Relaxed structures: amorphous SiO2/HfO2 with an oxide layer of 75% W and 25% Ga

Each slab has the added oxide between SiO2 below and HfO2 above. Learned potentials melted, quenched and relaxed it. DFT then relaxed only its middle, for up to 12 steps.

A slab (Ga2Hf24O117Si24W6), relaxed in r2SCAN:
173
Lattice="10.5 0 0 0 10.5 0 0 0 30" pbc="T T F"
O 1.223 1.496 5.341
O 0.797 4.043 5.334
O 8.543 4.627 5.31
O 10.306 6.548 5.332
O 3.434 2.932 5.625
O 5.775 4.204 5.571
O 0.224 9.252 5.67
Si 10.056 5 5.814
Si 1.808 2.898 5.95
Si 1.114 0.074 6.122
Si 7.151 4.893 6.134
O 6.842 6.506 6.166
O 2.092 7.518 6.162
Si 0.482 7.724 6.214
O 2.669 10.062 6.176
Si 4.738 3.371 6.528
O 4.549 8.046 6.472
Si 3.081 8.616 6.81
Si 5.918 7.465 7.103
O 5.706 2.26 7.298
O 10.038 4.964 7.445
O 0.391 0.531 7.49
O 1.788 3.089 7.587
O 7.397 4.171 7.581
O 6.677 8.809 7.585
O 8.363 1.619 7.675
O 4.088 4.281 7.724
O 0.072 7.45 7.789
Si 7.131 2.637 8.065
Si 9.507 0.617 8.298
O 1.87 5.605 8.449
O 5.611 6.534 8.395
O 2.691 8.867 8.375
O 8.942 9.605 8.402
Si 2.647 4.184 8.46
Si 0.286 5.98 8.47
Si 7.537 9.067 8.93
O 4.644 10.435 9.45
O 7.391 2.727 9.641
Si 3.147 9.824 9.625
O 7.573 7.563 9.665
O 9.821 1.154 9.785
Si 6.322 6.49 9.835
O 2.343 0.736 9.877
O 2.671 3.459 9.909
O 10.052 5.886 9.883
O 7.02 10.184 10.04
O 6.385 4.915 10.335
Si 5.659 0.356 10.669
Si 2.386 2.076 10.771
Si 6.603 3.359 10.905
O 5.366 7.167 10.938
O 9.483 3.525 10.999
O 3.048 8.932 10.968
O 5.686 1.97 11.053
Si 9.916 1.97 11.145
Si 10.048 5.039 11.259
O 0.964 2.119 11.548
O 1.053 5.067 11.791
O 5.083 10.166 12.026
O 3.28 2.445 12.07
O 9.159 1.151 12.336
O 3.943 5.41 12.341
O 8.916 5.675 12.253
O 7.13 3.697 12.426
Si 5.002 6.609 12.409
Si 3.775 9.245 12.407
Hf 2.531 4.147 12.747
Si 7.644 5.121 13.101
O 6.386 6.132 13.141
O 4.336 7.889 13.136
O 2.667 9.914 13.343
Si 9.025 1.054 13.947
O 0.81 3.959 14.043
O 9.011 2.654 14.422
O 7.631 0.399 14.458
O 3.701 3.839 14.514
O 8.239 5.039 14.662
O 10.254 0.399 14.795
O 0.938 8.285 15.051
Ga 2.366 9.746 15.1
O 2.909 1.296 15.217
W 10.05 3.893 15.298
O 4.016 9.031 15.635
W 3.792 2.655 15.809
O 0.702 5.551 15.872
O 6.425 7.02 15.909
O 5.515 2.084 16.086
O 3.721 6.368 16.127
Hf 6.957 0.647 16.289
O 0.402 2.692 16.262
Ga 7.708 5.76 16.404
W 0.381 7.231 16.36
W 4.809 7.647 16.456
O 9.106 7.114 16.575
Hf 10.455 0.736 16.761
O 1.779 10.197 16.835
O 8.596 1.461 16.922
O 9.05 4.466 16.994
O 2.79 3.395 17.105
O 6.165 9.53 17.093
O 9.382 9.517 17.428
O 6.435 5.116 17.786
O 1.326 7.796 17.77
O 4.505 7.838 18.285
O 4.668 2.741 18.673
O 0.691 5.398 18.731
O 0.531 2.89 18.795
O 0.469 0.248 18.871
O 4.028 5.197 18.897
Hf 2.171 9.515 18.86
O 3.986 10.459 18.893
O 7.513 0.326 18.951
Hf 2.268 4.124 18.954
O 7.494 3.353 19.138
Hf 9.459 4.105 19.089
W 5.732 4.169 19.195
Hf 5.826 9.368 19.16
W 8.998 9.45 19.192
O 7.686 8.279 19.251
O 10.256 8.32 19.868
O 2.401 7.888 20.115
Hf 4.129 1.45 20.348
Hf 4.099 6.757 20.322
Hf 0.625 1.567 20.395
O 2.451 2.661 20.353
Hf 0.671 6.596 20.38
Hf 7.511 1.707 20.464
O 9.354 2.62 20.588
O 5.409 8.117 20.612
O 2.24 0.134 20.746
O 5.75 5.292 20.665
O 9.522 5.37 20.668
O 9.235 0.08 20.777
O 5.81 0.23 20.784
O 5.759 2.763 20.769
O 2.295 5.356 20.799
O 0.547 1.266 22.465
O 4.053 1.263 22.459
O 7.558 1.263 22.459
O 0.556 6.518 22.473
O 4.063 6.518 22.465
O 7.557 6.516 22.468
O 0.554 3.992 22.663
O 4.057 3.989 22.65
O 7.556 3.988 22.659
O 0.552 9.238 22.665
O 4.053 9.238 22.658
O 7.556 9.235 22.661
Hf 2.307 5.108 22.949
Hf 5.807 5.107 22.947
Hf 2.303 10.355 22.948
Hf 5.805 10.351 22.942
Hf 9.303 10.355 22.949
Hf 9.304 5.108 22.955
Hf 0.553 2.52 24.049
Hf 4.055 2.52 24.041
Hf 7.554 2.515 24.046
Hf 0.554 7.771 24.059
Hf 4.056 7.769 24.052
Hf 7.554 7.768 24.055
O 2.303 1.228 24.416
O 5.806 1.224 24.411
O 9.3 1.225 24.422
O 2.313 6.476 24.424
O 5.806 6.473 24.425
O 9.304 6.475 24.43
O 2.308 3.668 24.471
O 5.802 3.666 24.472
O 9.302 3.667 24.479
O 2.304 8.919 24.479
O 5.804 8.917 24.475
O 9.302 8.919 24.483

A slab (Ga2Hf24O117Si24W6), relaxed in r2SCAN:
173
Lattice="10.5 0 0 0 10.5 0 0 0 30" pbc="T T F"
O 5.078 5.465 5.22
O 4.267 8.167 5.166
O 4.216 2.88 5.295
O 3.462 0.288 5.409
O 9.48 2.924 5.606
O 1.594 2.156 5.689
O 6.843 3.628 5.659
Si 5.203 6.975 5.845
O 1.657 8.867 5.805
Si 5.261 3.991 5.92
O 6.788 7.422 5.948
Si 3.259 9.254 5.916
O 10.28 0.239 6.042
Si 3.172 1.799 5.965
O 8.656 5.58 6.129
Si 0.085 1.847 6.238
Si 8.335 3.964 6.233
O 9.494 8.159 6.178
Si 0.212 9.227 6.529
Si 8.275 7.118 6.609
O 4.516 6.729 7.285
O 4.916 3.97 7.532
O 3.715 9.208 7.487
O 3.427 1.845 7.576
O 0.013 2.103 7.839
O 8.313 3.641 7.814
O 0.502 9.185 8.147
O 8.092 7.309 8.23
Si 3.869 7.798 8.285
Si 4.4 2.756 8.505
Si 9.313 2.744 8.707
O 2.362 7.375 8.713
O 5.733 1.923 8.9
Si 0.961 7.988 9.148
O 8.331 1.535 9.245
O 10.399 6.745 9.188
Si 8.84 6.997 9.612
O 3.547 3.475 9.681
O 4.602 7.944 9.723
Si 6.954 1.978 9.969
O 10.156 3.296 9.969
O 8.194 5.793 10.436
O 7.268 3.45 10.553
O 8.847 8.316 10.562
O 0.968 8.645 10.636
O 3.14 6.016 10.873
Si 3.179 4.377 10.994
Si 4.191 7.263 11.15
O 6.607 1.04 11.234
Si 0.18 3.316 11.516
O 1.703 3.886 11.498
Si 8.016 4.564 11.462
Si 10.119 8.559 11.538
O 5.516 6.556 11.754
O 4.475 4.118 11.954
O 9.447 4.198 12.13
O 0.169 1.881 12.325
O 3.776 8.382 12.267
O 9.875 9.895 12.362
O 10.242 7.256 12.504
O 7.018 4.769 12.728
Si 5.455 5.22 12.682
Si 6.799 0.934 12.822
Si 9.884 0.758 13.196
O 6.264 9.966 13.228
O 8.321 1.22 13.335
O 3.6 0.8 13.602
O 5.978 2.058 13.717
O 1.904 6.223 13.784
Hf 4.507 9.448 13.778
Si 0.508 7.004 13.891
O 4.878 5.507 14.139
O 3.19 3.568 14.193
O 0.403 3.841 14.173
O 0.786 8.485 14.467
O 10.43 0.386 14.715
W 3.983 2.151 14.818
O 9.985 6.243 14.949
O 5.168 7.973 15.024
Ga 6.949 2.647 15.246
Hf 3.182 5.662 15.166
O 8.397 3.736 15.298
W 10.086 4.281 15.585
Si 0.352 9.551 15.58
O 4.771 0.227 15.688
O 5.254 3.024 15.837
O 7.407 6.656 16.077
O 7.287 1.135 16.224
O 2.786 2.022 16.233
O 2.693 7.426 16.201
O 1.815 4.604 16.291
W 5.804 7.286 16.634
O 9.745 8.852 16.601
O 1.605 9.799 16.581
O 0.077 2.847 16.715
Ga 9.104 7.083 16.66
O 4.681 5.842 16.803
O 7.063 8.966 17.011
W 6.097 10.478 16.965
O 9.848 5.46 17.209
O 4.649 8.782 17.322
W 1.86 3.077 17.514
W 2.7 8.606 17.68
O 6.117 6.973 18.527
O 5.801 0.613 18.56
O 1.785 1.642 18.587
O 3.086 3.995 18.576
O 8.815 7.235 18.688
O 3.063 10.029 18.713
O 5.856 3.954 18.81
O 3.319 7.148 18.825
O 1.085 8.146 18.785
O 8.525 0.365 18.851
O 0.603 3.773 18.925
Hf 9.642 9.173 19.02
Hf 4.733 5.473 19.092
O 8.624 3.627 19.154
Hf 9.702 5.35 19.274
Hf 9.879 1.939 19.511
O 0.357 10.487 19.848
Hf 7.008 0.41 20.44
Hf 2.227 0.454 20.422
Hf 6.986 3.752 20.433
Hf 7.157 7.36 20.398
Hf 2.031 3.75 20.523
O 0.788 5.715 20.457
Hf 2.137 7.233 20.462
O 6.201 9.067 20.519
O 5.967 5.664 20.704
O 6.048 2.047 20.78
O 3.331 5.506 20.837
O 8.785 8.843 20.792
O 0.739 2.223 20.921
O 3.276 2.154 20.891
O 8.508 5.628 20.877
O 8.565 1.899 20.972
O 2.896 9.065 20.997
O 2.129 0.315 22.575
O 7.379 0.312 22.575
O 2.129 3.813 22.577
O 7.377 3.814 22.577
O 2.129 7.314 22.574
O 7.38 7.31 22.574
O 4.657 0.314 22.776
O 9.909 0.311 22.775
O 4.657 3.817 22.775
O 9.907 3.808 22.776
O 4.658 7.315 22.773
O 9.908 7.312 22.773
Hf 3.547 2.065 23.059
Hf 8.796 2.06 23.061
Hf 3.546 5.566 23.06
Hf 8.797 5.561 23.059
Hf 3.547 9.063 23.06
Hf 8.797 9.062 23.059
Hf 0.885 0.31 24.163
Hf 6.132 0.312 24.162
Hf 0.883 3.809 24.162
Hf 6.132 3.814 24.163
Hf 0.882 7.31 24.161
Hf 6.135 7.312 24.161
O 2.18 2.061 24.533
O 7.427 2.062 24.532
O 2.181 5.564 24.533
O 7.431 5.565 24.534
O 2.18 9.062 24.533
O 7.429 9.065 24.531
O 4.987 2.066 24.588
O 10.239 2.059 24.587
O 4.989 5.566 24.587
O 10.24 5.56 24.584
O 4.989 9.063 24.587
O 10.239 9.06 24.586

A slab (Ga2Hf24O117Si24W6), relaxed in r2SCAN:
173
Lattice="10.5 0 0 0 10.5 0 0 0 30" pbc="T T F"
O 6.141 0.869 5.107
O 4.824 8.987 5.228
O 6.362 3.542 5.334
O 5.346 5.989 5.285
O 8.602 1.873 5.394
O 3.577 0.885 5.727
Si 7.016 2.098 5.734
Si 4.957 0.007 5.835
O 0.947 1.643 5.868
O 10.083 3.88 5.857
O 9.335 6.486 5.918
Si 5.143 7.518 5.895
O 1.465 5.712 5.961
Si 9.977 2.309 6.203
Si 5.979 4.816 6.263
Si 10.425 5.354 6.413
O 6.708 7.78 6.375
Si 2.174 0.802 6.548
O 1.809 9.721 6.52
Si 7.979 6.825 6.793
O 3.753 7.246 6.758
O 7.331 5.355 6.983
Si 2.366 6.455 7.112
O 6.782 2.084 7.347
O 5.356 10.391 7.433
O 5.014 4.557 7.544
O 9.706 1.882 7.749
O 1.222 7.476 7.657
Si 1.21 9.049 7.867
O 10.347 5.186 8.029
O 2.41 1.189 8.144
O 8.545 7.534 8.113
O 10.334 9.829 8.142
Si 6.513 0.741 8.204
O 2.702 5.34 8.239
O 7.905 10.429 8.222
Si 9.359 0.531 8.584
Si 4.13 4.897 8.86
O 2.138 9.402 9.204
Si 2.371 0.466 9.565
Si 0.093 5.14 9.614
O 3.975 3.54 9.696
Si 8.614 7.13 9.661
O 6.022 0.716 9.762
O 4.597 6.128 9.834
O 0.404 3.643 10.103
O 9.155 5.672 10.121
O 9.049 0.98 10.153
O 1.148 6.213 10.22
O 1.089 1.083 10.322
O 7.147 7.079 10.291
O 9.497 8.311 10.349
O 4.654 8.801 10.343
O 3.619 1.027 10.426
Si 5.582 10.053 10.86
Si 3.819 2.584 10.991
Si 4.445 7.289 10.983
Si 0.942 2.508 11.104
O 7.009 9.384 11.317
O 2.383 2.902 11.706
Si 1.49 6.664 11.747
O 3.03 7.136 11.727
Si 7.015 7.811 11.734
Si 9.188 0.995 11.755
O 5.05 2.844 11.979
Si 9.666 8.503 11.958
O 10.299 2.126 12.199
O 5.576 7.231 12.194
O 5.119 0.108 12.305
O 0.603 7.904 12.334
O 9.627 10.068 12.36
O 8.385 7.691 12.619
O 7.926 1.566 12.706
O 1.137 5.402 12.651
Ga 6.006 1.563 12.796
O 9.356 4.013 14.172
Ga 0.458 4.811 14.158
Hf 8.588 2.381 14.642
O 6.226 1.842 14.655
O 1.908 3.712 14.685
O 3.82 0.529 15.184
O 7.423 5.815 15.316
O 10.162 1.482 15.401
O 3.663 5.575 15.606
O 0.866 5.711 15.769
W 4.905 1.545 15.978
W 2.573 4.42 16.19
O 7.69 3.19 16.282
O 9.704 8.009 16.401
O 3.901 3.018 16.503
W 7.501 4.95 16.766
W 0.418 1.477 17.14
O 0.998 3.16 17.078
W 0.398 7.034 17.125
O 1.768 8.045 17.163
O 1.792 0.387 17.346
O 5.562 0.645 17.339
O 5.892 5.274 17.528
O 9.102 5.459 17.532
O 9.324 0.827 17.731
O 2.117 5.393 17.876
O 0.024 6.986 19.055
O 0.663 1.722 19.215
O 3.886 1.384 19.334
O 3.839 4.098 19.319
O 7.471 4.141 19.261
O 3.888 9.385 19.252
O 7.341 9.399 19.259
O 7.294 1.399 19.427
O 7.382 6.624 19.441
O 0.325 9.642 19.434
Hf 5.611 0.102 19.535
O 3.861 6.507 19.481
Hf 2.182 0.072 19.553
Hf 8.959 0.091 19.602
O 0.572 4.519 19.637
Hf 5.723 5.344 19.615
W 2.38 5.199 19.719
Hf 9.11 5.386 19.676
Hf 7.419 2.757 20.835
Hf 7.34 8.035 20.85
Hf 0.298 8.115 20.808
Hf 3.913 8.051 20.815
Hf 3.967 2.621 20.867
Hf 0.434 2.796 20.881
O 5.661 3.854 21.02
O 9.167 3.856 21.073
O 1.994 6.48 21.105
O 2.141 9.06 21.05
O 9.061 9.128 21.134
O 5.613 9.155 21.067
O 9.228 1.357 21.229
O 2.288 3.886 21.151
O 2.141 1.313 21.286
O 5.597 1.305 21.301
O 5.637 6.612 21.297
O 9.218 6.604 21.303
O 0.396 2.462 22.962
O 3.89 2.464 22.96
O 7.398 2.461 22.959
O 0.395 7.711 22.957
O 3.89 7.713 22.957
O 7.398 7.712 22.954
O 7.4 5.185 23.146
O 0.401 5.184 23.153
O 3.897 5.187 23.152
O 0.399 10.435 23.151
O 3.898 10.439 23.151
O 7.399 10.436 23.153
Hf 2.148 1.056 23.444
Hf 5.649 1.054 23.443
Hf 9.15 1.053 23.444
Hf 2.148 6.304 23.443
Hf 5.65 6.303 23.438
Hf 9.15 6.302 23.44
Hf 0.399 3.718 24.546
Hf 3.898 3.721 24.543
Hf 7.4 3.72 24.539
Hf 0.398 8.966 24.542
Hf 3.897 8.97 24.541
Hf 7.399 8.966 24.54
O 2.147 2.428 24.916
O 5.647 2.429 24.911
O 9.149 2.426 24.915
O 2.146 7.678 24.912
O 5.648 7.677 24.906
O 9.148 7.675 24.909
O 2.151 4.87 24.973
O 5.651 4.869 24.967
O 9.147 4.869 24.969
O 2.149 10.119 24.971
O 5.648 10.117 24.97
O 9.149 10.116 24.971

A slab (Ga2Hf24O117Si24W6), relaxed in r2SCAN:
173
Lattice="10.5 0 0 0 10.5 0 0 0 30" pbc="T T F"
O 1.266 4.502 5.117
O 0.423 7.21 5.226
O 9.204 5.132 5.294
O 2.024 1.841 5.443
O 6.231 4.824 5.482
O 1.295 9.807 5.511
O 7.524 7.031 5.551
O 6.347 9.361 5.632
Si 0.225 5.643 5.682
O 9.134 9.117 5.666
O 3.734 3.728 5.826
Si 2.143 3.384 5.947
Si 7.704 5.474 5.889
Si 0.193 8.676 5.951
O 3.873 10.435 6.035
Si 7.675 8.526 6.113
Si 2.305 0.413 6.176
Si 4.957 4.532 6.511
Si 5.14 9.681 6.708
O 4.251 5.845 7.149
O 0.579 5.734 7.276
O 7.866 5.01 7.437
O 4.654 8.32 7.447
O 1.551 3.405 7.488
O 0.396 8.59 7.542
O 5.615 3.677 7.728
O 7.579 8.41 7.738
O 2.048 0.667 7.76
O 5.914 10.472 7.909
O 7.849 2.363 8.177
Si 4.088 7.032 8.237
Si 7.139 3.821 8.257
Si 1.022 4.642 8.4
O 2.556 7.418 8.587
Si 7.001 9.549 8.732
O 10.319 1.241 8.789
Si 1.189 8.236 8.891
Si 1.265 0.644 9.155
Si 8.778 1.502 9.191
O 8.194 0.008 9.261
O 2.33 4.968 9.365
O 10.471 4.025 9.486
O 4.959 6.783 9.528
O 1.306 9.609 9.71
O 7.038 4.316 9.755
O 0.291 7.192 9.831
O 6.214 9.215 10.095
O 1.949 1.487 10.336
O 8.808 2.37 10.57
O 4.416 0.716 10.919
Si 9.754 3.637 10.933
Si 2.671 4.863 10.969
O 9.213 5.303 11.142
Si 4.842 7.033 11.134
Ga 7.229 5.327 11.169
Si 0.022 6.383 11.202
O 3.243 3.374 11.344
Si 5.288 9.855 11.277
Si 3.172 1.722 11.373
O 3.752 5.91 11.549
O 1.27 5.452 11.631
O 4.344 8.536 11.563
O 6.324 6.752 11.664
O 10.371 3.266 12.347
O 10.069 7.417 12.363
O 7.187 4.107 12.495
O 6.281 10.2 12.513
O 2.874 1.288 12.897
O 5.898 2.076 13.585
Si 6.143 0.493 13.929
O 7.513 7.495 13.861
W 9.187 7.669 14.004
Ga 10.114 3.215 14.169
W 6.731 3.657 14.167
Si 3.202 0.696 14.367
O 4.69 0.053 14.53
O 9.489 9.315 14.648
O 5.734 4.928 14.685
O 2.081 10.087 14.686
O 7.468 0.384 14.848
O 8.424 3.745 14.802
O 0.838 4.441 14.773
O 10.062 1.514 14.851
O 9.674 6.394 15.106
O 3.098 1.978 15.403
O 1.205 7.828 15.755
W 9.138 0.276 15.92
O 2.872 5.762 15.914
W 1.18 5.886 15.863
Si 1.683 9.355 16.097
O 6.129 2.628 16.151
O 0.331 10.155 16.685
O 8.653 1.906 16.915
O 2.974 9.521 17.04
W 3.327 2.506 17.174
O 8.234 9.963 17.242
O 0.612 5.343 17.44
O 4.079 4.073 17.549
W 7.174 2.746 17.564
O 7.677 4.444 17.574
O 1.782 2.682 17.931
O 4.222 1.253 18.051
O 6.816 1.35 18.863
Hf 3.74 9.705 18.915
O 2.03 8.463 19.136
O 6.059 3.561 19.185
O 5.804 9.216 19.18
O 9.317 3.529 19.342
O 9.446 8.726 19.294
O 9.515 0.743 19.423
O 2.445 5.656 19.376
O 9.348 6.049 19.391
O 5.952 6.186 19.373
Hf 7.767 9.966 19.387
O 2.303 0.502 19.521
Hf 0.491 4.783 19.46
Hf 4.333 4.91 19.489
Hf 7.7 4.835 19.738
Hf 0.572 9.841 19.78
O 3.969 3.244 20.514
O 0.901 3.155 20.636
Hf 5.993 2.067 20.732
O 3.955 8.514 20.677
Hf 9.454 2.137 20.825
Hf 2.333 7.239 20.765
Hf 5.791 7.652 20.794
Hf 2.486 1.901 20.945
Hf 9.342 7.412 20.887
O 7.598 8.523 20.891
O 7.633 3.225 21.108
O 7.571 0.699 21.182
O 4.314 0.854 21.233
O 0.614 5.923 21.192
O 4.176 6.074 21.24
O 0.635 8.42 21.216
O 0.63 0.75 21.341
O 7.663 6.07 21.32
O 2.407 4.298 22.883
O 5.91 4.29 22.886
O 9.407 4.293 22.883
O 2.402 9.544 22.883
O 5.908 9.541 22.888
O 9.398 9.544 22.886
O 2.407 1.568 23.084
O 5.907 1.565 23.091
O 9.405 1.569 23.087
O 2.405 6.821 23.069
O 5.904 6.815 23.076
O 9.402 6.818 23.073
Hf 0.654 0.454 23.372
Hf 4.155 0.454 23.378
Hf 7.656 0.451 23.38
Hf 0.653 5.703 23.361
Hf 4.153 5.701 23.366
Hf 7.654 5.699 23.366
Hf 2.407 3.04 24.469
Hf 5.909 3.036 24.473
Hf 9.409 3.039 24.471
Hf 2.403 8.284 24.462
Hf 5.905 8.282 24.466
Hf 9.403 8.283 24.465
O 0.656 4.329 24.834
O 4.154 4.328 24.838
O 7.659 4.327 24.841
O 0.65 9.573 24.837
O 4.15 9.572 24.841
O 7.653 9.571 24.846
O 0.658 1.888 24.9
O 4.156 1.888 24.905
O 7.658 1.886 24.907
O 0.655 7.133 24.888
O 4.152 7.133 24.892
O 7.654 7.13 24.893

A slab (Ga2Hf24O117Si24W6), relaxed in r2SCAN:
173
Lattice="10.5 0 0 0 10.5 0 0 0 30" pbc="T T F"
O 4.432 2.27 5.109
O 1.666 3.479 5.226
O 6.175 0.134 5.394
O 7.003 2.709 5.527
O 9.395 3.806 5.453
Si 5.783 1.675 5.836
Si 3.135 2.977 5.842
O 8.606 9.774 5.778
O 7.207 5.324 6.069
O 6.801 7.912 6.051
O 0.163 8.031 6.101
Si 0.353 3.848 6.177
Si 7.929 3.869 6.179
Si 7.053 9.508 6.22
O 0.58 0.2 6.334
O 3.737 4.37 6.407
Si 10.016 9.482 6.517
O 2.503 6.864 6.553
O 2.725 1.775 6.847
O 0.433 5.36 6.794
Si 6.63 6.561 6.956
Si 0.928 6.899 7.007
Si 3.577 5.791 7.153
O 5.041 6.431 7.244
Si 1.262 1.297 7.337
O 0.365 2.667 7.324
O 5.627 1.62 7.47
O 8.175 3.65 7.766
O 6.676 9.743 7.793
O 9.646 9.429 8.085
O 7.392 6.573 8.4
Si 6.426 0.661 8.528
O 2.892 5.455 8.584
O 0.65 7.372 8.562
O 1.536 0.612 8.765
O 7.923 1.244 8.791
Si 8.057 2.839 9.181
Si 10.145 8.406 9.274
O 5.67 0.693 9.948
Si 7.597 6.951 9.923
Si 3.105 6.255 10.027
O 3.279 7.896 9.975
O 6.67 3.067 10.108
O 9.325 3.183 10.114
O 9.102 7.481 10.091
O 6.643 8.222 10.204
Si 1.175 0.208 10.276
O 0.384 9.305 10.369
O 4.492 5.722 10.701
O 7.138 5.734 10.913
O 2.645 10.433 10.87
Si 5.996 1.881 11.02
O 1.81 6.044 10.961
O 0.305 1.278 11.068
Si 3.31 8.996 11.171
Si 10.281 2.771 11.381
O 1.133 3.666 11.498
O 4.814 9.398 11.594
Si 6.201 8.624 11.689
Si 5.723 5.805 11.765
O 4.668 2.066 11.949
O 7.131 1.474 12.137
Si 1.445 5.096 12.22
O 7.378 9.517 12.358
O 5.883 7.261 12.497
O 2.524 8.45 12.501
O 9.52 2.868 12.794
O 5.422 4.786 12.985
O 2.795 5.104 13.143
O 0.191 5.495 13.159
Si 4.219 1.552 13.442
O 3.652 0.042 13.593
W 7.134 0.389 13.672
Si 2.38 9.507 13.714
O 1.143 0.037 13.779
Ga 9.849 4.152 14.042
O 5.674 1.31 14.248
O 3.236 2.547 14.204
W 4.142 5.087 14.463
O 8.396 1.029 14.687
O 4.626 6.729 14.741
O 6.718 9.325 14.685
Hf 1.561 1.429 15.122
O 7.529 6.529 15.099
O 2.463 8.661 15.11
O 0.671 3.35 15.24
O 8.587 3.939 15.397
O 5.319 4.22 15.553
O 2.719 4.987 15.783
W 6.561 7.823 15.812
O 0.051 0.913 16.243
O 2.797 0.466 16.312
O 0.141 5.904 16.445
Hf 9.09 2.143 16.511
Hf 7.039 4.685 16.514
O 5.005 9.118 16.472
W 3.258 9.188 16.745
W 1.187 4.609 16.774
O 5.864 6.527 16.983
O 7.106 2.788 17.203
O 7.537 8.378 17.19
O 3.074 7.494 17.382
O 3.362 2.98 17.625
O 10.375 3.316 17.646
O 8.756 1.306 18.418
O 1.743 4.904 18.449
O 7.58 5.232 18.416
O 2.928 9.648 18.563
Hf 6.749 7.141 18.8
O 4.922 1.052 18.904
O 1.787 1.674 19.24
Hf 6.934 2.03 19.168
W 3.571 2.381 19.214
O 4.875 6.23 19.158
Hf 3.452 7.738 19.43
Hf 10.139 2.324 19.539
O 1.526 7.124 19.546
O 8.688 7.157 19.458
O 5.391 3.348 19.622
O 5.574 8.663 19.573
Ga 10.321 7.824 19.82
O 0.222 9.514 19.815
O 8.221 3.227 20.116
O 3.136 3.837 20.395
O 10.486 4.115 20.35
Hf 8.651 5.22 20.45
Hf 1.579 5.317 20.505
Hf 5.028 10.285 20.641
Hf 1.704 10.485 20.565
Hf 4.957 5.002 20.66
O 6.676 0.95 20.903
O 3.274 9.11 20.948
O 3.505 1.189 21.032
O 6.797 6.019 20.954
O 0.092 1.261 21.118
O 3.374 6.305 21.112
O 10.312 6.418 21.146
O 1.616 5.136 22.729
O 5.115 5.139 22.727
O 8.625 5.138 22.728
O 1.617 10.387 22.728
O 5.119 10.39 22.728
O 8.625 10.386 22.728
O 1.617 2.415 22.924
O 5.113 2.418 22.921
O 8.614 2.415 22.926
O 1.613 7.665 22.927
O 5.113 7.666 22.924
O 8.611 7.664 22.926
Hf 3.364 1.303 23.211
Hf 6.863 1.305 23.212
Hf 10.365 1.302 23.211
Hf 3.362 6.554 23.213
Hf 6.861 6.553 23.214
Hf 10.363 6.552 23.214
Hf 1.616 3.888 24.313
Hf 5.114 3.889 24.311
Hf 8.617 3.888 24.312
Hf 1.614 9.139 24.313
Hf 5.114 9.139 24.313
Hf 8.614 9.138 24.313
O 3.366 2.743 24.738
O 6.862 2.744 24.737
O 10.366 2.742 24.735
O 3.364 5.184 24.686
O 6.865 5.183 24.683
O 10.367 5.183 24.688
O 3.365 7.994 24.738
O 6.86 7.992 24.741
O 10.361 7.992 24.738
O 3.364 10.434 24.684
O 6.866 10.433 24.683
O 10.366 10.432 24.686
